Relaxed point defects in HfGe2O6 (Pbcn)

Each is one defect in a periodic cell, named by the atoms that it adds and removes. Nearby atoms may have rearranged, and its site needn't be the most stable one. Unless it was free, the lattice is the bulk crystal's, which may come from another functional.

Ge in place of one O atom (Ge33Hf16O95, charge +4), loosely relaxed in r2SCAN:
144
Lattice="0 -10.4756 0 0 -5.2378 9.8947 -13.6885 0 0" pbc="T T T"
O -8.089 -10.094 0.12
O -12.479 -7.49 0.121
O -8.064 -4.851 0.11
O -12.482 -2.263 0.143
O -1.125 -5.728 0.328
O -5.693 -3.084 0.349
O -5.716 -8.322 0.357
O -1.113 -0.49 0.424
O -10.42 -8.487 0.777
O -10.121 -5.858 0.758
O -10.382 -3.263 0.757
Ge -2.383 -1.781 0.844
O -10.143 -0.639 0.798
Ge -4.526 -9.612 0.893
Ge -2.334 -7.007 0.888
Ge -4.524 -4.402 0.881
Hf -0.041 -9.312 1.247
Hf -6.844 -6.728 1.225
Hf -0.008 -4.143 1.212
Hf -6.804 -1.509 1.226
Ge -9.157 -9.576 1.546
Ge -11.365 -6.948 1.532
Ge -11.346 -1.811 1.53
Ge -9.134 -4.35 1.577
O -3.564 -11.149 1.692
O -3.263 -8.534 1.698
O -3.553 -5.911 1.701
O -3.301 -3.301 1.685
O -7.999 -8.297 2.139
O -12.561 -5.705 2.143
O -7.98 -3.049 2.164
O -1.238 -2.383 2.246
O -1.208 -7.528 2.335
O -5.604 -4.886 2.335
O -12.499 -11.011 2.363
O -5.602 -10.106 2.355
O -8.043 -10.814 2.574
O -12.421 -8.216 2.634
O -8.054 -5.572 2.602
O -12.376 -3.05 2.566
O -5.702 -7.404 2.808
O -1.149 -4.82 2.809
O -5.684 -2.171 2.826
O -1.133 -10.042 2.855
O -10.359 -7.041 3.209
O -10.424 -12.205 3.329
O -10.13 -9.709 3.267
O -10.074 -4.475 3.276
Ge -2.378 -3.568 3.333
Ge -4.51 -11.343 3.359
Ge -2.352 -8.726 3.368
Ge -4.518 -6.125 3.355
Hf -0.373 -11.762 3.646
Hf -6.814 -8.94 3.697
Hf -0.043 -6.369 3.699
Hf -6.778 -3.77 3.704
O -3.176 -12.412 4.118
Ge -8.901 -11.394 4.052
Ge -11.562 -10.795 4.139
Ge -11.211 -8.375 4.074
Ge -9.104 -6.011 4.086
Ge -11.396 -3.538 4.078
O -3.559 -9.837 4.178
O -3.263 -7.215 4.164
O -3.576 -4.612 4.176
O -7.983 -7.364 4.616
O -7.902 -12.687 4.66
O -12.613 -4.719 4.661
O -5.607 -10.87 4.823
O -1.2 -8.259 4.812
O -5.619 -5.621 4.805
O -1.203 -3.003 4.786
O -12.379 -12.471 4.887
O -8.076 -10.077 5.068
O -12.446 -7.444 5.094
O -8.056 -4.825 5.104
O -1.105 -10.953 5.324
O -5.701 -8.318 5.295
O -1.168 -5.723 5.303
O -5.657 -3.091 5.295
O -10.219 -11.1 5.616
O -10.147 -5.841 5.729
O -10.454 -3.238 5.732
Ge -4.533 -9.627 5.828
O -10.372 -8.443 5.756
Ge -2.358 -7.021 5.834
Ge -4.518 -4.408 5.845
Ge -2.351 -12.264 5.866
Hf -6.759 -11.997 6.246
Hf -6.833 -6.72 6.2
Hf -0.087 -9.321 6.286
Hf -0.113 -4.191 6.259
O -3.252 -13.795 6.634
Ge -11.344 -12.271 6.614
O -3.564 -11.155 6.647
Ge -9.132 -9.564 6.55
O -3.275 -8.544 6.633
Ge -11.356 -6.937 6.601
O -3.578 -5.92 6.644
Ge -9.174 -4.359 6.56
O -12.559 -10.923 6.993
O -7.98 -13.555 7.101
O -7.954 -8.31 7.093
O -12.592 -5.701 7.132
O -1.223 -12.768 7.29
O -5.622 -10.142 7.289
O -1.219 -7.535 7.269
O -5.63 -4.884 7.287
O -12.485 -13.472 7.528
O -8.119 -10.884 7.493
O -12.458 -8.234 7.551
O -8.092 -5.616 7.554
O -5.665 -12.673 7.792
O -1.157 -10.024 7.775
O -5.695 -7.409 7.77
O -1.193 -4.839 7.831
O -10.427 -12.431 8.219
O -10.126 -9.821 8.165
O -10.423 -7.191 8.228
O -10.147 -4.582 8.204
Ge -2.362 -13.973 8.334
Ge -4.504 -11.351 8.32
Ge -2.375 -8.722 8.307
Ge -4.535 -6.099 8.307
Hf -13.684 -11.622 8.65
Hf -6.843 -14.236 8.672
Hf -6.814 -8.974 8.666
Hf -0.04 -6.4 8.702
Ge -11.376 -13.989 9.03
Ge -9.158 -11.331 9.003
Ge -11.352 -8.739 8.993
Ge -9.161 -6.108 9.019
O -3.585 -15.068 9.129
O -3.263 -12.448 9.12
O -3.57 -9.835 9.116
O -3.284 -7.198 9.094
O -7.981 -12.624 9.55
O -12.548 -10.031 9.527
O -12.562 -15.263 9.632
O -7.974 -7.392 9.567
O -1.241 -8.233 9.729
O -1.229 -13.491 9.774
O -5.612 -10.858 9.762
O -5.626 -5.61 9.765

Ge in place of one O atom (Ge33Hf16O95, charge +6), loosely relaxed in r2SCAN:
144
Lattice="0 -10.4756 0 0 -5.2378 9.8947 -13.6885 0 0" pbc="T T T"
O -12.443 -7.494 0.115
O -8.053 -4.857 0.055
O -12.46 -2.257 0.137
O -5.682 -3.074 0.342
O -5.709 -8.319 0.356
O -1.102 -5.702 0.366
O -1.097 -0.469 0.455
O -10.102 -5.877 0.741
O -10.321 -3.262 0.691
O -10.093 -0.62 0.724
O -10.398 -8.52 0.78
Ge -4.514 -9.604 0.895
Ge -2.328 -6.976 0.896
Ge -4.499 -4.378 0.88
Ge -2.371 -1.764 0.86
Hf -0.062 -9.271 1.224
Hf -6.812 -6.701 1.184
Hf -13.661 -4.123 1.221
Hf -6.77 -1.528 1.191
Ge -8.999 -9.502 1.313
Ge -11.354 -6.944 1.535
Ge -9.111 -4.371 1.541
Ge -11.273 -1.82 1.456
O -3.559 -11.127 1.7
O -3.264 -8.509 1.696
O -3.541 -5.881 1.702
O -3.291 -3.266 1.69
O -7.987 -8.265 2.107
O -12.546 -5.721 2.194
O -7.988 -3.049 2.173
O -5.621 -10.106 2.337
O -1.209 -7.508 2.336
O -5.593 -4.869 2.315
O -1.21 -2.348 2.269
O -12.363 -11.03 2.467
O -8.109 -10.721 2.498
O -12.222 -3.085 2.533
O -12.371 -8.248 2.578
O -8.042 -5.587 2.566
O -1.151 -9.999 2.841
O -5.688 -7.382 2.785
O -1.158 -4.772 2.808
O -5.7 -2.155 2.826
O -10.244 -12.104 3.225
O -10.296 -7.202 3.207
O -10.084 -4.565 3.248
Ge -4.504 -6.106 3.341
Ge -2.382 -3.522 3.34
Ge -4.526 -11.324 3.356
Ge -2.375 -8.696 3.369
Hf -0.443 -11.666 3.676
Hf -6.779 -8.894 3.682
Hf -0.154 -6.304 3.712
Hf -6.744 -3.794 3.698
Ge -8.742 -11.442 4.008
O -3.187 -12.382 4.117
Ge -11.484 -11.146 4.133
Ge -9.084 -6.047 4.063
Ge -11.417 -3.702 4.075
O -3.581 -9.82 4.174
Ge -11.441 -8.237 4.16
O -3.268 -7.197 4.163
O -3.568 -4.595 4.165
O -12.435 -9.752 4.649
O -7.934 -7.34 4.601
O -7.821 -12.694 4.688
O -12.71 -4.695 4.682
O -5.664 -10.829 4.812
O -1.212 -8.223 4.813
O -5.614 -5.604 4.783
O -1.221 -2.96 4.799
O -12.424 -12.493 4.857
O -8.273 -9.932 4.881
O -12.513 -7.215 5.126
O -8.066 -4.805 5.055
O -5.684 -8.302 5.291
O -1.232 -5.678 5.335
O -5.616 -3.091 5.29
O -1.173 -10.922 5.358
O -10.27 -11.114 5.55
O -10.412 -8.406 5.701
O -10.166 -5.814 5.694
O -10.467 -3.231 5.682
Ge -4.531 -9.616 5.83
Ge -2.368 -7.031 5.85
Ge -4.49 -4.417 5.834
Ge -2.368 -12.265 5.883
Hf -6.797 -6.709 6.189
Hf -6.674 -12.025 6.282
Hf -0.101 -9.312 6.302
Hf -0.172 -4.169 6.301
Ge -9.158 -9.524 6.504
Ge -9.155 -4.353 6.526
O -3.243 -13.801 6.641
O -3.591 -11.16 6.641
O -3.265 -8.552 6.643
Ge -11.374 -6.864 6.624
O -3.582 -5.926 6.648
Ge -11.358 -12.293 6.66
O -12.573 -10.974 7.044
O -7.939 -13.574 7.083
O -7.944 -8.324 7.055
O -12.606 -5.658 7.186
O -1.222 -12.778 7.298
O -5.626 -10.153 7.285
O -1.211 -7.535 7.277
O -5.618 -4.901 7.267
O -8.155 -10.907 7.366
O -12.478 -13.507 7.535
O -12.449 -8.228 7.527
O -8.101 -5.65 7.48
O -5.598 -12.686 7.811
O -1.158 -10.043 7.812
O -5.676 -7.416 7.766
O -1.213 -4.843 7.876
O -10.134 -9.841 8.11
O -10.395 -12.469 8.208
O -10.409 -7.212 8.189
O -10.13 -4.593 8.176
Ge -2.371 -13.959 8.348
Ge -4.468 -11.322 8.332
Ge -2.346 -8.717 8.324
Ge -4.513 -6.107 8.309
Hf -6.762 -14.233 8.628
Hf -6.794 -8.962 8.64
Hf -0.011 -11.625 8.673
Hf -0.053 -6.394 8.724
Ge -9.135 -11.337 8.948
Ge -9.137 -6.144 8.944
Ge -11.374 -14.025 9.022
Ge -11.348 -8.761 8.957
O -3.587 -15.051 9.132
O -3.241 -12.423 9.13
O -3.556 -9.814 9.124
O -3.256 -7.188 9.102
O -7.96 -12.623 9.515
O -12.529 -10.028 9.545
O -7.954 -7.402 9.538
O -12.55 -15.271 9.673
O -1.217 -8.213 9.75
O -1.214 -13.457 9.772
O -5.591 -10.837 9.75
O -5.596 -5.617 9.758
O -7.997 -15.362 9.892

Ge in place of one O atom (Ge33Hf16O95, charge -2), loosely relaxed in r2SCAN:
144
Lattice="0 -10.4756 0 0 -5.2378 9.8947 -13.6885 0 0" pbc="T T T"
O -8.009 -10.094 0.086
O -12.506 -7.449 0.118
O -8.07 -4.871 0.171
O -12.446 -2.227 0.154
O -5.685 -8.31 0.328
O -5.691 -3.097 0.319
O -1.214 -0.442 0.283
O -1.144 -5.679 0.357
O -10.142 -0.709 0.481
O -10.406 -8.398 0.629
O -10.135 -5.881 0.785
O -10.412 -3.28 0.803
Ge -4.501 -9.605 0.876
Ge -2.343 -6.969 0.874
Ge -4.517 -4.368 0.88
Ge -2.335 -1.752 0.878
Hf -6.818 -6.696 1.247
Hf -0.086 -9.323 1.261
Hf -13.651 -4.048 1.251
Hf -6.836 -1.501 1.259
Ge -9.095 -9.461 1.412
Ge -11.396 -6.973 1.566
Ge -9.189 -4.375 1.632
Ge -11.298 -1.661 1.63
O -3.557 -11.142 1.686
O -3.291 -8.492 1.678
O -3.573 -5.883 1.691
O -3.279 -3.285 1.686
O -12.906 -10.949 2.054
O -7.872 -8.282 2.093
O -12.563 -5.649 2.122
O -7.929 -3.12 2.144
O -5.611 -4.871 2.334
O -1.263 -2.241 2.348
O -5.519 -10.057 2.366
O -1.298 -7.434 2.361
O -12.598 -8.12 2.589
O -8.052 -5.63 2.619
O -12.444 -2.948 2.62
O -7.754 -10.899 2.702
O -1.257 -9.98 2.823
O -5.693 -7.39 2.819
O -1.135 -4.748 2.811
O -5.643 -2.194 2.805
Ge -10.515 -10.307 2.948
O -10.409 -7.251 3.199
O -10.189 -4.761 3.225
O -10.139 -2.396 3.346
Ge -4.506 -11.341 3.355
Ge -2.38 -8.683 3.374
Ge -4.525 -6.103 3.353
Ge -2.34 -3.476 3.353
Hf -0.081 -11.589 3.737
Hf -6.865 -9.07 3.691
Hf -0.022 -6.344 3.677
Hf -6.803 -3.778 3.73
Ge -9.19 -6.153 4.041
Ge -9.046 -11.502 4.095
Ge -11.486 -8.673 4.109
Ge -11.336 -3.528 4.063
O -3.278 -12.441 4.17
O -3.576 -9.81 4.192
O -3.304 -7.186 4.188
O -3.57 -4.584 4.163
O -12.761 -9.988 4.643
O -8.007 -7.454 4.591
O -12.576 -4.771 4.602
O -7.867 -12.713 4.678
O -5.592 -10.883 4.829
O -1.256 -8.209 4.835
O -5.621 -5.617 4.819
O -1.238 -2.99 4.824
O -12.445 -12.689 5.065
O -12.484 -7.435 5.083
O -8.084 -4.891 5.066
O -7.986 -10.142 5.185
O -1.229 -10.924 5.319
O -5.718 -8.343 5.271
O -1.15 -5.689 5.282
O -5.671 -3.093 5.307
O -10.122 -5.936 5.713
Ge -2.355 -12.242 5.848
Ge -4.525 -9.616 5.831
O -10.466 -8.55 5.78
Ge -2.325 -6.983 5.841
Ge -4.514 -4.389 5.839
O -10.463 -3.335 5.78
O -10.048 -11.209 5.87
Hf -6.826 -11.938 6.226
Hf -0.069 -9.344 6.237
Hf -6.863 -6.775 6.154
Hf 0 -4.098 6.182
Ge -11.366 -7.006 6.548
Ge -9.173 -4.378 6.525
O -3.276 -13.765 6.643
Ge -11.373 -12.226 6.55
Ge -9.188 -9.644 6.553
O -3.286 -8.516 6.646
O -3.573 -5.9 6.644
O -3.586 -11.142 6.653
O -7.969 -13.564 7.093
O -12.587 -10.931 7.093
O -7.996 -8.328 7.088
O -12.552 -5.697 7.088
O -1.244 -12.713 7.299
O -5.613 -10.092 7.298
O -1.248 -7.466 7.31
O -5.607 -4.861 7.303
O -12.49 -13.459 7.547
O -8.062 -5.636 7.513
O -8.042 -10.84 7.626
O -12.5 -8.22 7.577
O -5.719 -7.398 7.743
O -1.137 -4.766 7.747
O -5.688 -12.628 7.77
O -1.186 -10.02 7.794
O -10.391 -7.259 8.128
O -10.124 -4.583 8.146
O -10.437 -12.43 8.21
O -10.119 -9.821 8.24
Ge -2.326 -13.96 8.303
Ge -4.512 -11.325 8.309
Ge -2.347 -8.702 8.317
Ge -4.538 -6.112 8.306
Hf -6.82 -14.212 8.657
Hf -0.013 -11.598 8.682
Hf -6.874 -9.007 8.674
Hf -13.671 -6.356 8.688
Ge -9.15 -6.16 8.924
Ge -11.374 -13.964 8.975
Ge -9.189 -11.348 9.038
Ge -11.354 -8.703 9.034
O -3.571 -15.051 9.099
O -3.286 -12.426 9.111
O -3.565 -9.816 9.121
O -3.302 -7.207 9.112
O -7.944 -7.41 9.537
O -12.592 -15.212 9.557
O -7.972 -12.63 9.568
O -12.569 -9.989 9.556
O -1.258 -13.452 9.758
O -5.608 -10.849 9.757
O -1.235 -8.219 9.77
O -5.596 -5.621 9.78

Ge in place of one O atom (Ge33Hf16O95, charge +3, atomic moments summing to 0.8 μB), loosely relaxed in r2SCAN:
144
Lattice="0 -10.4756 0 0 -5.2378 9.8947 -13.6885 0 0" pbc="T T T"
O -8.071 -10.101 0.126
O -12.469 -7.482 0.131
O -8.07 -4.851 0.112
O -12.489 -2.263 0.145
O -1.129 -5.724 0.326
O -5.705 -8.317 0.352
O -5.689 -3.084 0.351
O -1.127 -0.472 0.394
O -10.416 -8.499 0.791
O -10.118 -5.869 0.767
O -10.413 -3.275 0.782
Ge -2.366 -1.774 0.845
O -10.118 -0.662 0.802
Ge -4.514 -9.613 0.884
Ge -2.328 -7.014 0.88
Ge -4.52 -4.405 0.879
Hf -0.03 -9.318 1.25
Hf -6.84 -6.728 1.231
Hf -0.016 -4.131 1.212
Hf -6.803 -1.501 1.223
Ge -11.372 -6.947 1.544
Ge -11.365 -1.795 1.542
Ge -9.148 -9.594 1.551
Ge -9.145 -4.354 1.583
O -3.561 -11.15 1.686
O -3.254 -8.544 1.691
O -3.557 -5.919 1.693
O -3.3 -3.3 1.678
O -7.988 -8.307 2.139
O -12.554 -5.675 2.129
O -12.506 -10.95 2.243
O -7.985 -3.051 2.154
O -1.237 -2.36 2.247
O -5.595 -10.101 2.347
O -1.211 -7.531 2.328
O -5.606 -4.887 2.334
O -8.021 -10.836 2.588
O -12.437 -8.174 2.629
O -8.058 -5.577 2.603
O -12.433 -3.005 2.612
O -5.702 -7.408 2.811
O -1.153 -4.817 2.798
O -5.691 -2.169 2.822
O -1.101 -10.058 2.868
O -10.079 -9.774 3.247
O -10.354 -7.057 3.222
O -10.079 -4.48 3.28
Ge -2.379 -3.556 3.324
O -10.492 -12.244 3.354
Ge -4.512 -11.34 3.352
Ge -2.33 -8.741 3.363
Ge -4.513 -6.128 3.355
Hf -0.283 -11.805 3.685
Hf -6.815 -8.958 3.703
Hf -0.03 -6.37 3.694
Hf -6.793 -3.764 3.699
Ge -8.972 -11.373 4.045
O -3.216 -12.42 4.122
Ge -11.647 -10.685 4.124
Ge -11.223 -8.368 4.111
Ge -9.104 -6.016 4.094
Ge -11.402 -3.539 4.099
O -3.555 -9.836 4.174
O -3.253 -7.217 4.158
O -3.58 -4.609 4.164
O -7.938 -12.671 4.648
O -7.976 -7.371 4.615
O -12.575 -4.812 4.627
O -5.617 -10.857 4.812
O -1.194 -8.264 4.812
O -5.614 -5.625 4.806
O -1.244 -3.021 4.772
O -12.504 -12.778 5.096
O -8.092 -10.088 5.085
O -12.46 -7.431 5.129
O -8.043 -4.831 5.105
O -1.102 -10.963 5.315
O -5.699 -8.318 5.292
O -1.149 -5.714 5.29
O -5.674 -3.087 5.288
O -10.283 -11.082 5.594
O -10.131 -5.842 5.738
O -10.413 -3.257 5.75
Ge -2.357 -12.263 5.847
Ge -4.526 -9.623 5.826
O -10.341 -8.402 5.799
Ge -2.34 -7.004 5.825
Ge -4.519 -4.399 5.833
Hf -6.783 -11.987 6.226
Hf -6.824 -6.719 6.198
Hf -0.04 -4.141 6.204
Hf -0.094 -9.329 6.293
O -3.268 -13.779 6.631
Ge -11.372 -12.3 6.592
O -3.567 -11.147 6.637
Ge -9.138 -9.555 6.567
O -3.272 -8.535 6.627
Ge -11.349 -6.93 6.613
O -3.571 -5.91 6.635
Ge -9.158 -4.362 6.567
O -12.566 -10.922 6.988
O -7.966 -13.556 7.101
O -7.938 -8.313 7.1
O -12.564 -5.673 7.131
O -1.226 -12.745 7.274
O -5.624 -10.135 7.285
O -1.219 -7.518 7.266
O -5.622 -4.877 7.283
O -8.131 -10.889 7.495
O -12.484 -13.473 7.59
O -12.46 -8.226 7.557
O -8.081 -5.62 7.558
O -5.676 -12.66 7.78
O -1.161 -10.02 7.776
O -5.687 -7.405 7.769
O -1.159 -4.805 7.784
O -10.426 -12.428 8.211
O -10.128 -9.813 8.182
O -10.424 -7.184 8.248
O -10.127 -4.578 8.221
Ge -2.34 -13.97 8.31
Ge -4.504 -11.35 8.312
Ge -2.371 -8.712 8.302
Ge -4.523 -6.092 8.298
Hf -6.831 -14.232 8.67
Hf -13.683 -11.63 8.653
Hf -6.806 -8.979 8.672
Hf -0.036 -6.373 8.682
Ge -11.368 -13.985 9.043
Ge -9.164 -11.335 9.005
Ge -11.366 -8.733 9.002
Ge -9.154 -6.108 9.024
O -3.571 -15.062 9.115
O -3.263 -12.447 9.111
O -3.573 -9.829 9.107
O -3.283 -7.194 9.093
O -12.556 -10.033 9.523
O -12.556 -15.265 9.62
O -7.98 -12.627 9.553
O -7.968 -7.398 9.565
O -1.245 -8.233 9.727
O -1.22 -13.482 9.756
O -5.614 -10.858 9.757
O -5.614 -5.607 9.759

Ge in place of one O atom (Ge33Hf16O95, charge +1, atomic moments summing to 0.8 μB), loosely relaxed in r2SCAN:
144
Lattice="0 -10.4756 0 0 -5.2378 9.8947 -13.6885 0 0" pbc="T T T"
O -8.048 -10.13 0.093
O -12.496 -7.468 0.122
O -8.055 -4.885 0.132
O -12.472 -2.271 0.128
O -5.693 -8.321 0.342
O -5.695 -3.087 0.337
O -1.144 -5.692 0.351
O -1.092 -0.45 0.385
O -10.121 -0.786 0.646
O -10.406 -8.445 0.664
O -10.4 -3.37 0.732
O -10.104 -5.91 0.78
Ge -4.503 -9.614 0.883
Ge -2.349 -6.973 0.882
Ge -4.507 -4.362 0.886
Ge -2.314 -1.742 0.895
Hf -0.043 -9.242 1.19
Hf -6.812 -6.712 1.226
Hf -0.007 -4.098 1.219
Hf -6.832 -1.512 1.243
Ge -9.089 -9.517 1.44
Ge -11.286 -1.914 1.494
Ge -11.384 -6.961 1.572
Ge -9.141 -4.411 1.595
O -3.543 -11.13 1.696
O -3.266 -8.516 1.684
O -3.57 -5.884 1.691
O -3.258 -3.27 1.691
O -7.932 -8.292 2.112
O -12.552 -5.649 2.127
O -7.969 -3.098 2.151
O -12.235 -10.888 2.261
O -5.57 -10.09 2.347
O -1.264 -7.45 2.341
O -5.606 -4.869 2.331
O -1.211 -2.212 2.356
O -12.547 -8.129 2.591
O -8.055 -5.623 2.611
O -12.43 -2.99 2.574
O -7.923 -10.853 2.663
O -1.089 -9.982 2.801
O -5.693 -7.392 2.809
O -1.143 -4.747 2.809
O -5.679 -2.178 2.814
Ge -10.671 -10.133 2.976
O -10.419 -7.169 3.246
O -10.326 -2.025 3.21
O -10.116 -4.578 3.254
Ge -4.511 -11.34 3.352
Ge -2.329 -8.712 3.355
Ge -4.509 -6.105 3.353
Ge -2.335 -3.463 3.358
Hf -6.825 -9.001 3.693
Hf -0.042 -6.309 3.681
Hf -6.793 -3.787 3.717
Hf -0.062 -11.565 3.788
Ge -8.994 -11.459 4.109
Ge -9.166 -6.097 4.067
Ge -11.362 -3.486 4.069
O -3.282 -12.443 4.167
O -3.551 -9.824 4.165
Ge -11.503 -8.536 4.234
O -3.283 -7.199 4.165
O -3.56 -4.583 4.16
O -7.992 -7.409 4.601
O -12.58 -4.732 4.615
O -7.894 -12.709 4.671
O -12.75 -9.939 4.67
O -5.608 -10.859 4.816
O -1.243 -8.215 4.82
O -5.614 -5.616 4.806
O -1.218 -2.968 4.811
O -12.422 -12.655 5.037
O -8.081 -10.074 5.075
O -12.514 -7.343 5.138
O -8.064 -4.873 5.079
O -1.209 -10.941 5.313
O -5.703 -8.328 5.28
O -1.158 -5.677 5.295
O -5.672 -3.095 5.301
O -10.132 -5.874 5.728
O -10.403 -3.262 5.72
Ge -2.364 -12.254 5.843
O -10.097 -11.139 5.754
Ge -4.514 -9.616 5.824
O -10.459 -8.471 5.823
Ge -2.337 -6.99 5.824
Ge -4.506 -4.401 5.829
Hf -6.774 -11.978 6.239
Hf -6.846 -6.748 6.174
Hf -0.034 -4.102 6.201
Hf -0.095 -9.327 6.259
Ge -11.362 -12.209 6.538
Ge -9.182 -9.616 6.543
Ge -9.164 -4.367 6.534
O -3.272 -13.775 6.638
O -3.584 -11.148 6.644
O -3.278 -8.524 6.639
Ge -11.357 -6.935 6.598
O -3.571 -5.907 6.641
O -7.956 -13.57 7.095
O -12.581 -10.931 7.086
O -7.981 -8.333 7.08
O -12.555 -5.662 7.127
O -1.239 -12.738 7.288
O -5.615 -10.117 7.283
O -1.243 -7.479 7.293
O -5.61 -4.878 7.289
O -12.47 -13.462 7.533
O -8.074 -5.637 7.534
O -8.061 -10.863 7.553
O -12.5 -8.211 7.563
O -5.668 -12.652 7.784
O -1.196 -10.033 7.801
O -5.703 -7.409 7.756
O -1.147 -4.784 7.788
O -10.415 -12.437 8.182
O -10.121 -9.845 8.195
O -10.415 -7.237 8.189
O -10.124 -4.596 8.178
Ge -2.345 -13.961 8.303
Ge -4.501 -11.326 8.313
Ge -2.354 -8.699 8.318
Ge -4.526 -6.113 8.307
Hf -6.81 -14.237 8.655
Hf -0.02 -11.611 8.66
Hf -6.84 -9 8.656
Hf -0.013 -6.363 8.672
Ge -11.366 -13.958 8.973
Ge -9.161 -11.365 9.008
Ge -11.38 -8.769 8.961
Ge -9.159 -6.159 8.968
O -3.566 -15.058 9.114
O -3.272 -12.43 9.113
O -3.571 -9.807 9.122
O -3.272 -7.183 9.121
O -12.571 -10.025 9.54
O -7.954 -7.419 9.545
O -12.553 -15.232 9.594
O -7.965 -12.649 9.554
O -1.245 -13.454 9.759
O -5.602 -10.847 9.756
O -1.232 -8.209 9.763
O -5.606 -5.619 9.771

Ge in place of one O atom (Ge33Hf16O95, charge +5, atomic moments summing to 0.7 μB), loosely relaxed in r2SCAN:
144
Lattice="0 -10.4756 0 0 -5.2378 9.8947 -13.6885 0 0" pbc="T T T"
O -8.006 -10.126 0.013
O -12.439 -7.487 0.102
O -8.053 -4.862 0.07
O -12.452 -2.248 0.116
O -5.686 -3.076 0.344
O -5.714 -8.323 0.358
O -1.105 -5.704 0.373
O -1.092 -0.47 0.439
O -10.104 -5.879 0.743
O -10.326 -3.262 0.692
O -10.094 -0.625 0.728
O -10.409 -8.524 0.779
Ge -4.517 -9.606 0.899
Ge -2.326 -6.978 0.904
Ge -4.498 -4.373 0.888
Ge -2.354 -1.757 0.877
Hf -0.045 -9.284 1.223
Hf -6.824 -6.705 1.189
Hf -13.662 -4.116 1.227
Hf -6.778 -1.529 1.198
Ge -9.023 -9.517 1.333
Ge -11.354 -6.948 1.54
Ge -11.284 -1.821 1.456
Ge -9.12 -4.37 1.551
O -3.561 -11.129 1.705
O -3.271 -8.508 1.701
O -3.543 -5.881 1.704
O -3.278 -3.267 1.696
O -7.994 -8.277 2.109
O -12.543 -5.707 2.171
O -7.979 -3.056 2.17
O -5.627 -10.111 2.341
O -5.591 -4.866 2.323
O -1.206 -2.309 2.302
O -12.364 -11.01 2.403
O -1.219 -7.497 2.35
O -8.127 -10.734 2.511
O -12.25 -3.072 2.513
O -12.414 -8.222 2.57
O -8.048 -5.59 2.572
O -1.158 -10.002 2.829
O -5.696 -7.38 2.788
O -1.138 -4.763 2.818
O -5.701 -2.157 2.827
O -10.313 -7.19 3.198
O -10.092 -4.545 3.247
O -10.252 -1.719 3.242
Ge -4.502 -6.107 3.343
Ge -2.359 -3.51 3.35
Ge -4.523 -11.331 3.363
Ge -2.368 -8.698 3.371
Hf -0.381 -11.628 3.72
Hf -6.791 -8.902 3.685
Hf -0.092 -6.316 3.705
Hf -6.75 -3.798 3.703
Ge -8.772 -11.454 4.021
Ge -11.391 -10.948 4.046
O -3.214 -12.408 4.141
Ge -11.386 -8.378 4.107
Ge -9.109 -6.049 4.061
Ge -11.397 -3.604 4.066
O -3.58 -9.823 4.176
O -3.28 -7.205 4.169
O -3.554 -4.597 4.169
O -12.656 -9.816 4.643
O -7.948 -7.347 4.599
O -7.818 -12.696 4.685
O -12.671 -4.657 4.67
O -12.315 -12.409 4.806
O -5.652 -10.838 4.819
O -1.223 -8.223 4.825
O -5.61 -5.608 4.787
O -1.195 -2.944 4.809
O -8.224 -9.969 4.914
O -12.443 -7.261 5.059
O -8.064 -4.815 5.056
O -5.69 -8.308 5.292
O -1.204 -5.692 5.321
O -5.621 -3.097 5.295
O -1.212 -10.921 5.369
O -10.241 -11.098 5.591
O -10.426 -8.443 5.725
O -10.147 -5.828 5.7
O -10.443 -3.225 5.689
Ge -4.53 -9.618 5.834
Ge -2.361 -7.028 5.842
Ge -4.487 -4.418 5.834
Ge -2.376 -12.269 5.887
Hf -6.809 -6.715 6.186
Hf -6.681 -12.021 6.283
Hf -0.119 -9.315 6.311
Hf -0.154 -4.177 6.285
Ge -9.16 -9.55 6.508
Ge -9.159 -4.354 6.524
O -3.242 -13.804 6.645
Ge -11.363 -12.268 6.615
O -3.271 -8.55 6.649
Ge -11.371 -6.897 6.581
O -3.575 -5.926 6.648
O -3.6 -11.164 6.652
O -7.938 -13.575 7.083
O -12.584 -10.967 7.052
O -7.95 -8.33 7.056
O -12.602 -5.68 7.149
O -1.228 -12.776 7.308
O -5.628 -10.149 7.291
O -1.221 -7.529 7.286
O -5.613 -4.9 7.271
O -8.137 -10.904 7.401
O -12.473 -13.502 7.498
O -12.459 -8.228 7.52
O -8.092 -5.644 7.491
O -5.607 -12.685 7.815
O -1.181 -10.048 7.827
O -5.682 -7.415 7.766
O -1.206 -4.84 7.865
O -10.128 -9.841 8.127
O -10.406 -12.46 8.193
O -10.415 -7.21 8.179
O -10.125 -4.589 8.177
Ge -4.474 -11.325 8.339
Ge -2.354 -8.712 8.333
Ge -4.513 -6.11 8.311
Ge -2.362 -13.962 8.352
Hf -6.773 -14.239 8.631
Hf -6.806 -8.969 8.643
Hf -0.013 -11.618 8.674
Hf -0.04 -6.392 8.706
Ge -9.145 -6.145 8.943
Ge -11.374 -14.004 8.997
Ge -9.146 -11.341 8.958
Ge -11.35 -8.755 8.952
O -3.585 -15.053 9.135
O -3.244 -12.426 9.136
O -3.564 -9.812 9.133
O -3.261 -7.187 9.115
O -7.969 -12.629 9.521
O -12.537 -10.018 9.541
O -7.959 -7.403 9.539
O -12.553 -15.258 9.635
O -1.216 -13.463 9.784
O -5.595 -10.841 9.76
O -1.219 -8.212 9.76
O -5.599 -5.619 9.76
